Relaxed surfaces of Sc5As2Se (P4/nmm)

Miller indices refer to the conventional cell with roughly a = 3.9 Å, c = 20.5 Å. A slab's termination, or an adsorbate's site, needn't be the most stable one. Unless it was free, the lattice is the bulk crystal's, which may come from another functional.

A (001) slab (4 As, 10 Sc and 2 Se atoms, net moment 1.3 μB), relaxed in r2SCAN:
16
Lattice="3.9494 0 0 0 3.9494 0 0 0 32.9834" pbc="T T F"
Se 1.975 0 7.357
Sc 0 1.975 7.915
Sc 1.975 0 10.067
As 0 1.975 10.629
Sc 0 0 12.732
Sc 1.975 1.975 12.732
As 1.975 0 14.821
Sc 0 1.975 15.401
Sc 1.975 0 17.582
As 0 1.975 18.162
Sc 0 0 20.252
Sc 1.975 1.975 20.252
As 1.975 0 22.354
Sc 0 1.975 22.916
Sc 1.975 0 25.068
Se 0 1.975 25.627

A (112) slab (16 As, 40 Sc and 8 Se atoms, net moment 9.2 μB), relaxed in r2SCAN:
64
Lattice="5.5854 0 0 0 21.2769 0 0 0 25.2857" pbc="T T F"
As 4.189 5.432 7.511
Sc 1.396 5.85 7.828
Sc 2.806 2.965 8.044
Sc 5.572 2.965 8.044
Se 1.396 8.427 8.245
As 1.396 18.626 8.167
Sc 4.189 7.992 8.53
Sc 4.189 19.141 8.51
Sc 0.016 16.221 8.758
Sc 2.777 16.221 8.758
Se 4.189 10.76 8.876
As 4.189 0.557 8.953
Sc 1.396 21.222 8.992
Sc 1.396 10.975 9.318
Sc 4.189 13.262 9.728
As 1.396 13.776 9.677
As 1.396 4.516 10.135
Sc 4.189 5.067 10.276
As 4.189 17.804 10.827
Sc 2.798 2.153 10.886
Sc 5.58 2.153 10.886
Sc 1.396 7.258 10.855
Sc 1.396 18.406 10.986
Se 4.189 7.613 11.103
Sc 0.004 15.457 11.6
Sc 2.789 15.457 11.6
Sc 4.189 20.503 11.612
Se 1.396 9.972 11.721
Sc 4.189 10.392 11.69
As 1.396 21.079 11.772
Sc 1.396 12.576 12.336
As 4.189 13.086 12.484
As 4.189 3.792 12.802
Sc 1.396 4.302 12.95
As 1.396 17.076 13.513
Sc 4.189 6.486 13.596
Se 1.396 6.906 13.564
Sc 0.004 1.421 13.686
Sc 2.789 1.421 13.686
Sc 4.189 17.652 13.673
Se 4.189 9.265 14.183
Sc 1.396 19.749 14.3
Sc 1.396 9.62 14.431
Sc 2.798 14.725 14.399
Sc 5.58 14.725 14.399
As 4.189 20.351 14.459
Sc 4.189 11.811 15.01
As 1.396 12.362 15.15
As 1.396 3.102 15.609
Sc 4.189 3.616 15.558
Sc 1.396 5.904 15.968
As 4.189 16.322 16.333
Sc 1.396 16.934 16.293
Se 4.189 6.119 16.41
Sc 0.016 0.657 16.528
Sc 2.777 0.657 16.528
Sc 4.189 8.886 16.756
Sc 4.189 19.014 16.776
Se 1.396 8.451 17.041
As 1.396 19.529 17.118
Sc 2.806 13.914 17.241
Sc 5.572 13.914 17.241
Sc 1.396 11.028 17.458
As 4.189 11.446 17.775

A (100) slab (12 As, 30 Sc and 6 Se atoms, net moment 7.5 μB), relaxed in r2SCAN:
48
Lattice="3.9494 0 0 0 20.5307 0 0 0 24.7736" pbc="T T F"
Sc 0 3.51 7.036
Sc 0 16.498 7.099
As 1.975 1.572 7.484
Sc 1.975 6.402 7.516
Se 1.975 9.074 7.458
As 1.975 14.491 7.538
Sc 1.975 19.368 7.511
Sc 1.975 11.743 7.951
Sc 1.975 3.745 9.244
As 0 5.879 9.342
Sc 1.975 16.71 9.307
Sc 0 1.084 9.402
Sc 0 8.761 9.37
As 0 18.811 9.367
Sc 0 14.154 9.454
Se 0 11.509 9.641
Sc 0 3.738 11.342
Sc 1.975 6.353 11.307
As 1.975 1.67 11.388
Se 1.975 9.001 11.352
Sc 0 16.766 11.406
Sc 1.975 19.409 11.394
Sc 1.975 11.811 11.489
As 1.975 14.672 11.472
As 0 5.859 13.301
Sc 0 8.72 13.284
Sc 0 1.122 13.38
Sc 1.975 3.764 13.368
Se 0 11.53 13.421
Sc 1.975 16.793 13.432
As 0 18.861 13.386
Sc 0 14.177 13.466
Se 1.975 9.021 15.133
Sc 1.975 6.377 15.319
As 1.975 1.72 15.406
Sc 1.975 11.77 15.404
As 1.975 14.651 15.432
Sc 1.975 19.446 15.372
Sc 0 3.82 15.467
Sc 0 16.786 15.529
Sc 0 8.788 16.823
As 0 6.04 17.235
Sc 0 1.163 17.262
Se 0 11.457 17.316
Sc 0 14.129 17.257
As 0 18.959 17.289
Sc 1.975 4.032 17.675
Sc 1.975 17.021 17.738

A (110) slab (16 As, 40 Sc and 8 Se atoms, net moment 6.9 μB), relaxed in r2SCAN with the first 28 atoms held:
64
Lattice="5.5854 0 0 0 20.5307 0 0 0 26.0707" pbc="T T F"
Sc 1.396 1.086 11.639
As 4.189 1.674 11.639
As 1.396 5.882 11.639
Sc 4.189 6.392 11.639
Sc 1.396 8.674 11.639
Se 4.189 9.042 11.639
Se 1.396 11.489 11.639
Sc 4.189 11.856 11.639
Sc 1.396 14.139 11.639
As 4.189 14.649 11.639
As 1.396 18.857 11.639
Sc 4.189 19.445 11.639
Sc 0 3.756 13.035
Sc 2.793 3.756 13.035
Sc 0 16.775 13.035
Sc 2.793 16.775 13.035
Sc 4.189 1.086 14.432
As 1.396 1.674 14.432
As 4.189 5.882 14.432
Sc 1.396 6.392 14.432
Sc 4.189 8.674 14.432
Se 1.396 9.042 14.432
Se 4.189 11.489 14.432
Sc 1.396 11.856 14.432
Sc 4.189 14.139 14.432
As 1.396 14.649 14.432
As 4.189 18.857 14.432
Sc 1.396 19.445 14.432
Sc 0.058 3.854 7.6
Sc 5.527 16.677 7.6
Se 1.409 9.05 8.748
Se 4.177 11.48 8.748
As 1.354 1.633 8.769
As 4.226 6.003 8.82
As 1.359 14.528 8.82
As 4.231 18.898 8.769
Sc 4.192 1.061 9.022
Sc 1.404 6.442 8.978
Sc 4.182 14.088 8.978
Sc 1.393 19.469 9.022
Sc 4.214 8.756 9.082
Sc 1.371 11.775 9.082
Sc 2.795 3.788 9.818
Sc 2.791 16.743 9.818
Sc 5.584 3.775 10.289
Sc 0.002 16.756 10.289
Sc 2.791 3.775 15.782
Sc 2.794 16.756 15.782
Sc 0.002 3.788 16.253
Sc 5.583 16.743 16.253
Sc 1.4 1.061 17.049
Sc 1.421 8.756 16.989
Sc 4.164 11.775 16.989
Sc 4.186 19.469 17.049
Sc 4.196 6.442 17.093
Sc 1.389 14.088 17.093
As 4.147 1.633 17.302
As 1.433 6.003 17.251
Se 4.202 9.05 17.323
Se 1.384 11.48 17.323
As 4.152 14.528 17.251
As 1.439 18.898 17.302
Sc 2.851 3.854 18.471
Sc 2.735 16.677 18.471

A (111) slab (16 As, 40 Sc and 8 Se atoms, net moment 12.8 μB), relaxed in r2SCAN with the first 26 atoms held:
64
Lattice="5.5854 0 0 2.7927 20.7198 0 0 0 25.4016" pbc="T T F"
Sc 1.396 8.031 10.594
Se 4.189 8.395 10.643
Se 6.982 10.82 10.973
Sc 4.189 11.183 11.022
Sc 2.793 2.969 11.314
Sc 5.585 2.969 11.314
Sc 6.982 13.446 11.33
As 4.189 13.951 11.399
As 6.982 18.12 11.966
Sc 4.189 18.703 12.045
Sc 4.189 0.135 12.338
As 1.396 0.717 12.417
As 4.189 4.887 12.984
Sc 1.396 5.392 13.053
Sc 2.793 15.869 13.069
Sc 5.585 15.869 13.069
Sc 4.189 7.654 13.361
Se 1.396 8.018 13.41
Se 4.189 10.443 13.74
Sc 6.982 10.807 13.79
Sc 2.793 2.593 14.081
Sc 5.585 2.593 14.081
Sc 4.189 13.069 14.097
As 6.982 13.574 14.166
As 4.189 17.744 14.733
Sc 6.982 18.326 14.812
Sc 2.801 16.617 7.405
Sc 5.577 16.617 7.405
As 4.189 5.742 7.5
Sc 1.396 6.198 7.751
Se 1.396 8.805 7.784
Sc 4.189 8.431 8.072
Se 4.189 11.222 8.129
Sc 2.805 3.381 8.386
Sc 5.573 3.381 8.386
Sc 6.982 11.488 8.478
As 6.982 14.308 8.525
Sc 4.189 13.799 8.667
As 4.189 18.525 9.076
Sc 6.982 19.059 9.376
As 4.189 1.116 9.566
Sc 1.396 0.53 9.66
As 1.396 5.215 10.232
Sc 2.792 16.246 10.233
Sc 5.586 16.246 10.233
Sc 4.189 5.765 10.298
Sc 4.189 20.503 15.104
As 4.189 0.389 15.175
Sc 4.189 5.014 15.717
As 1.396 4.516 15.813
Sc 1.396 7.334 15.903
Sc 2.791 15.438 16.067
Sc 5.587 15.438 16.067
Se 4.189 7.594 16.254
Sc 4.189 10.382 16.316
Se 1.396 10.001 16.596
Sc 6.982 12.597 16.646
As 4.189 13.073 16.896
Sc 2.778 2.237 17.008
Sc 5.601 2.237 17.008
Sc 4.189 18.075 17.383
As 6.982 17.42 17.502
Sc 6.982 20.098 17.649
As 4.189 20.687 17.943

A (113) slab (16 As, 40 Sc and 8 Se atoms, net moment 8.9 μB), relaxed in r2SCAN:
64
Lattice="5.5854 0 0 2.7927 22.1744 0 0 0 24.318" pbc="T T F"
Se 4.189 10.218 7.39
As 6.982 18.097 7.65
Sc 1.396 10.579 7.884
Sc 2.779 15.654 7.939
Sc 5.599 15.654 7.939
As 1.396 3.93 8.04
Sc 4.189 18.557 8.058
Sc 2.778 1.438 8.266
Sc 5.6 1.438 8.266
Sc 4.189 4.297 8.398
Sc 4.189 12.605 8.526
As 6.982 13.171 8.549
Sc 6.982 20.543 8.824
As 4.189 21.146 8.871
Se 4.189 6.757 9.142
Sc 1.396 6.32 9.364
Se 1.396 9.026 9.997
Sc 4.189 9.468 10.061
As 4.189 16.941 10.19
Sc 6.982 17.511 10.426
As 4.189 2.741 10.547
Sc 2.787 14.527 10.663
Sc 5.591 14.527 10.663
Sc 1.396 3.249 10.755
Sc 2.788 0.309 10.989
Sc 5.59 0.309 10.989
Sc 6.982 11.55 10.991
As 4.189 12.053 11.222
Sc 4.189 19.494 11.323
Sc 4.189 5.36 11.634
As 6.982 20.041 11.556
Se 1.396 5.67 11.883
Se 4.189 8.063 12.435
Sc 1.396 8.373 12.684
As 6.982 15.866 12.762
Sc 4.189 16.413 12.995
As 1.396 1.68 13.096
Sc 4.189 2.184 13.327
Sc 2.797 13.425 13.329
Sc 5.581 13.425 13.329
Sc 4.189 10.484 13.563
Sc 2.787 21.38 13.655
Sc 5.591 21.38 13.655
As 1.396 10.992 13.771
Sc 6.982 18.396 13.893
As 4.189 18.967 14.128
Sc 1.396 4.265 14.257
Se 4.189 4.707 14.321
Sc 4.189 7.413 14.954
Se 1.396 6.976 15.177
As 4.189 14.762 15.447
Sc 6.982 15.364 15.494
As 4.189 0.562 15.769
Sc 1.396 1.128 15.792
Sc 1.396 9.436 15.92
Sc 2.807 12.295 16.052
Sc 5.571 12.295 16.052
As 4.189 9.803 16.278
Sc 4.189 17.35 16.26
Sc 4.189 3.154 16.434
Sc 2.779 20.254 16.379
Sc 5.599 20.254 16.379
As 6.982 17.81 16.668
Se 1.396 3.515 16.928

A (110) slab (16 As, 40 Sc and 8 Se atoms, net moment 16.5 μB), relaxed in r2SCAN with the first 32 atoms held:
64
Lattice="5.5854 0 0 0 20.5307 0 0 0 24.6744" pbc="T T F"
Sc 1.396 1.086 10.243
As 4.189 1.674 10.243
As 1.396 5.882 10.243
Sc 4.189 6.392 10.243
Sc 1.396 8.674 10.243
Se 4.189 9.042 10.243
Se 1.396 11.489 10.243
Sc 4.189 11.856 10.243
Sc 1.396 14.139 10.243
As 4.189 14.649 10.243
As 1.396 18.857 10.243
Sc 4.189 19.445 10.243
Sc 0 3.756 11.639
Sc 2.793 3.756 11.639
Sc 0 16.775 11.639
Sc 2.793 16.775 11.639
Sc 4.189 1.086 13.035
As 1.396 1.674 13.035
As 4.189 5.882 13.035
Sc 1.396 6.392 13.035
Sc 4.189 8.674 13.035
Se 1.396 9.042 13.035
Se 4.189 11.489 13.035
Sc 1.396 11.856 13.035
Sc 4.189 14.139 13.035
As 1.396 14.649 13.035
As 4.189 18.857 13.035
Sc 1.396 19.445 13.035
Sc 0 3.756 14.432
Sc 2.793 3.756 14.432
Sc 0 16.775 14.432
Sc 2.793 16.775 14.432
Se 1.396 9.071 7.355
Se 4.189 11.459 7.355
As 1.396 1.648 7.45
As 4.189 5.994 7.471
As 1.396 14.536 7.471
As 4.189 18.883 7.45
Sc 4.189 1.012 7.644
Sc 1.396 19.519 7.644
Sc 1.396 6.499 7.651
Sc 4.189 8.725 7.684
Sc 1.396 11.806 7.684
Sc 4.189 14.031 7.651
Sc 0.002 3.779 8.622
Sc 2.791 3.779 8.622
Sc 2.795 16.752 8.622
Sc 5.583 16.752 8.622
Sc 1.396 8.731 15.597
Sc 4.189 11.8 15.597
Sc 1.396 1.096 15.713
Sc 4.189 6.404 15.706
Sc 1.396 14.127 15.706
Sc 4.189 19.434 15.713
As 4.189 1.673 15.928
As 1.396 5.914 15.906
Se 4.189 9.033 15.914
Se 1.396 11.498 15.914
As 4.189 14.617 15.906
As 1.396 18.858 15.928
Sc 2.802 3.783 17.298
Sc 5.576 3.783 17.298
Sc 0.009 16.748 17.298
Sc 2.783 16.748 17.298
